Crystal record: ZnBi2 (P-3m1)

ZnBi2 was derived from HgBi2 (P-3m1; itself a constructed crystal) by replacing Hg by Zn.

How was it computed?
The geometry is from PBEsol (VASP, 450 eV cutoff) under symmetry constraints. Values from the hybrid HSE06 (VASP) and mBEEF (VASP) follow a separate relaxation.

Computing times, on virtual CPUs of a shared Intel Xeon server
Method | k-points | One run
PBEsol (VASP) | 9×9×7 | 32 s on 1 CPU
mBEEF (VASP) | 9×9×7 | 3.7 min on 1 CPU
HSE06 (VASP) | 8×8×6 | 6.1 min on 16 CPUs
One run is the wall time to compute the 3-atom cell from scratch, at fixed geometry with those k-points, plus any analysis of its bands, orbitals and charges, which differs between methods. HSE06 (VASP) takes its exact exchange from every second k-point along each axis.

A machine-learned potential finds that this structure, once disturbed, distorts and gains at least 5 meV per atom. HSE06 tends to make a metal's bands too wide and its moments too large, so a GGA is often nearer to measurement. mBEEF is a meta-GGA that was fitted to molecules, solids and adsorption together. The density of states is a broadened average over interpolated bands, and can be 20% or more from the value at the Fermi level itself.

What does the calculation predict?
Property | Method and value
Formation energy (eV/atom) | PBEsol gives 0.127, HSE06 gives 0.132, mBEEF gives 0.138
Volume per atom (Å³) | PBEsol gives 26.73, HSE06 gives 27.63, mBEEF gives 27.19
Density of states at E_F (states/eV per atom) | PBEsol gives 0.49, HSE06 gives 0.29, mBEEF gives 0.42
Highest phonon at Γ (cm⁻¹) | PBEsol gives 134

It has no band gap in PBEsol, and the states at the Fermi level are mainly Bi p. It has none in HSE06 either. With 12×12×9 k-points in place of 9×9×7, PBEsol gives a density of states at E_F of 0.53 states/eV per atom. Local-orbital vdW-DF2 in the program SIESTA disagrees on the volume per atom, giving 33.96 Å³. BEEF-vdW in the program VASP has no result, as it relaxes the parent to another structure. The machine-learned potential MACE-MPA-0 has no result, as it relaxes the parent to another structure.

What is known of its stability?
At 0 K, PBEsol finds a vibration that is very soft or unstable, though local-orbital vdW-DF2 in the program SIESTA finds no imaginary vibration at the zone centre. In PBEsol it is unstable against its elements.

Where are the atoms?
The crystal is trigonal (P-3m1). Its primitive cell in extended XYZ format, in Å:
3
Lattice="4.2711 0 0 -2.1355 3.6989 0 0 0 5.0751" pbc="T T T"
Zn 0 0 0
Bi 0 2.466 1.465
Bi 2.136 1.233 3.61